Relaxed crystal structures

LiGa2Al3O8 (P4332), relaxed in r2SCAN:
{"group": "P4_332", "cell": {"a": 8.014}, "sites": [["Li", "4b", 0.625, 0.625, 0.625], ["Al", "12d", 0.125, 0.3701, 0.8799], ["Ga", "8c", -0.0014, -0.0014, -0.0014], ["O", "8c", 0.3876, 0.3876, 0.3876], ["O", "24e", 0.1107, 0.1298, 0.3881]]}

LiGaGeO4 (R3), relaxed in r2SCAN:
{"group": "R3", "cell": {"a": 13.952, "c": 9.29}, "sites": [["Ge", "9b", 0.2126, 0.196, 0.25], ["Ge", "9b", 0.7855, 0.8046, 0.7492], ["Ga", "9b", 0.2151, 0.1947, 0.5853], ["Ga", "9b", 0.0174, 0.2119, 0.0846], ["Li", "9b", 0.2094, 0.1892, 0.9163], ["Li", "9b", 0.0218, 0.2115, 0.4177], ["O", "9b", 0.0972, 0.215, 0.2423], ["O", "9b", 0.9011, 0.7864, 0.7423], ["O", "9b", 0.3292, 0.3287, 0.2513], ["O", "9b", 0.6689, 0.6718, 0.7487], ["O", "9b", 0.2072, 0.1269, 0.4107], ["O", "9b", 0.7866, 0.8802, 0.5983], ["O", "9b", 0.2109, 0.122, 0.0979], ["O", "9b", 0.7929, 0.8728, 0.9118]]}

SrLaGaO4 (Cmcm), relaxed in r2SCAN:
{"group": "Cmcm", "cell": {"a": 5.436, "b": 12.627, "c": 5.438}, "sites": [["Ga", "4c", 0, 0.2447, 0.25], ["La", "4c", 0, 0.6103, 0.25], ["Sr", "4c", 0, 0.8941, 0.25], ["O", "4c", 0, 0.4226, 0.25], ["O", "4c", 0, 0.0873, 0.25], ["O", "8d", 0.25, 0.25, 0]]}

LiGaGeO4 (I-4), relaxed in r2SCAN:
{"group": "I-4", "cell": {"a": 4.668, "c": 8.052}, "sites": [["Ga", "2a", 0, 0, 0], ["Ge", "2c", 0, 0.5, 0.25], ["Li", "2b", 0, 0, 0.5], ["O", "8g", 0.1983, 0.2713, 0.1212]]}

KGaTiO4 (I-4), relaxed in r2SCAN:
{"group": "I-4", "cell": {"a": 5.564, "c": 8.102}, "sites": [["Ga", "2a", 0, 0, 0], ["Ti", "2c", 0, 0.5, 0.25], ["K", "2b", 0, 0, 0.5], ["O", "8g", 0.1067, 0.2522, 0.1258]]}

NaGaGeO4 (R3), relaxed in r2SCAN:
{"group": "R3", "cell": {"a": 14.489, "c": 9.796}, "sites": [["Ge", "9b", 0.2079, 0.2027, 0.25], ["Ge", "9b", 0.7847, 0.8005, 0.75], ["Ga", "9b", 0.2164, 0.2001, 0.5838], ["Ga", "9b", 0.0067, 0.2086, 0.0837], ["Na", "9b", 0.1969, 0.1755, 0.9132], ["Na", "9b", 0.0211, 0.1969, 0.4207], ["O", "9b", 0.1021, 0.2246, 0.2147], ["O", "9b", 0.8903, 0.7785, 0.7124], ["O", "9b", 0.3238, 0.3273, 0.2537], ["O", "9b", 0.6685, 0.6759, 0.7518], ["O", "9b", 0.1828, 0.1406, 0.4111], ["O", "9b", 0.7753, 0.8819, 0.6261], ["O", "9b", 0.2167, 0.1237, 0.1236], ["O", "9b", 0.8149, 0.8598, 0.9131]]}

NaGaSiO4 (R3), relaxed in r2SCAN:
{"group": "R3", "cell": {"a": 14.141, "c": 9.557}, "sites": [["Si", "9b", 0.2066, 0.2044, 0.25], ["Si", "9b", 0.7873, 0.799, 0.7505], ["Ga", "9b", 0.2171, 0.2044, 0.5843], ["Ga", "9b", 0.0044, 0.2103, 0.0847], ["Na", "9b", 0.19, 0.1719, 0.9147], ["Na", "9b", 0.0195, 0.1914, 0.4212], ["O", "9b", 0.11, 0.2296, 0.2077], ["O", "9b", 0.8875, 0.7803, 0.7059], ["O", "9b", 0.3209, 0.3206, 0.2544], ["O", "9b", 0.6758, 0.6806, 0.754], ["O", "9b", 0.1781, 0.148, 0.406], ["O", "9b", 0.7741, 0.879, 0.6403], ["O", "9b", 0.2125, 0.1229, 0.1372], ["O", "9b", 0.8179, 0.8529, 0.9076]]}

Li2Ga2TiGeO8 (R3), relaxed in r2SCAN:
{"group": "R3", "cell": {"a": 14.052, "c": 9.391}, "sites": [["Ti", "9b", 0.2131, 0.1952, 0.25], ["Ge", "9b", 0.7862, 0.8045, 0.7497], ["Ga", "9b", 0.2109, 0.1914, 0.5903], ["Ga", "9b", 0.0176, 0.2157, 0.0798], ["Li", "9b", 0.2113, 0.1902, 0.917], ["Li", "9b", 0.0223, 0.2106, 0.4176], ["O", "9b", 0.0947, 0.214, 0.236], ["O", "9b", 0.9024, 0.7886, 0.7472], ["O", "9b", 0.3295, 0.3335, 0.2557], ["O", "9b", 0.6718, 0.6715, 0.7446], ["O", "9b", 0.2051, 0.1258, 0.4179], ["O", "9b", 0.7903, 0.8803, 0.5997], ["O", "9b", 0.2136, 0.1201, 0.0932], ["O", "9b", 0.7862, 0.87, 0.9102]]}

Li2Ga2TiGeO8 (P212121), relaxed in r2SCAN:
{"group": "P2_12_12_1", "cell": {"a": 8.239, "b": 8.141, "c": 8.251}, "sites": [["Li", "4a", 0.6357, 0.6218, 0.621], ["Li", "4a", 1.0023, 0.9945, 0.9933], ["Ga", "4a", 0.2582, 0.2509, 0.2535], ["Ga", "4a", 0.1245, 0.3645, 0.8839], ["Ti", "4a", 0.8812, 0.1302, 0.3494], ["Ge", "4a", 0.3676, 0.8746, 0.1347], ["O", "4a", 0.3934, 0.3858, 0.3833], ["O", "4a", 0.8618, 0.8573, 0.8635], ["O", "4a", 0.1174, 0.1329, 0.3922], ["O", "4a", 0.3814, 0.1071, 0.125], ["O", "4a", 0.1326, 0.3842, 0.1188], ["O", "4a", 0.1232, 0.1349, 0.8564], ["O", "4a", 0.8667, 0.1234, 0.1353], ["O", "4a", 0.1442, 0.8621, 0.1269]]}

Li2Ga2TiGeO8 (P2221), relaxed in r2SCAN:
{"group": "P222_1", "cell": {"a": 5.872, "b": 5.766, "c": 8.104}, "sites": [["Li", "2a", 0.7669, 0, 0], ["Ti", "2b", 0.7871, 0.5, 0], ["Li", "2c", 0, 0.7862, 0.25], ["Ge", "2d", 0.5, 0.7672, 0.25], ["Ga", "4e", 0.2675, 0.2486, 0.1236], ["O", "4e", 0.9932, 0.2628, 0.0122], ["O", "4e", 0.5168, 0.2608, 0.9813], ["O", "4e", 0.2684, 0.9823, 0.2469], ["O", "4e", 0.2721, 0.5153, 0.2603]]}

Li2Ga2TiGeO8 (P2221), relaxed in r2SCAN:
{"group": "P222_1", "cell": {"a": 5.819, "b": 5.88, "c": 8.248}, "sites": [["Ga", "2a", 0.7375, 0, 0], ["Ti", "2b", 0.766, 0.5, 0], ["Ga", "2c", 0, 0.7599, 0.25], ["Ge", "2d", 0.5, 0.7491, 0.25], ["Li", "4e", 0.254, 0.248, 0.124], ["O", "4e", 0.9724, 0.2514, 0.9934], ["O", "4e", 0.5156, 0.2541, 0.9795], ["O", "4e", 0.2598, 0.9703, 0.261], ["O", "4e", 0.2583, 0.5268, 0.2611]]}
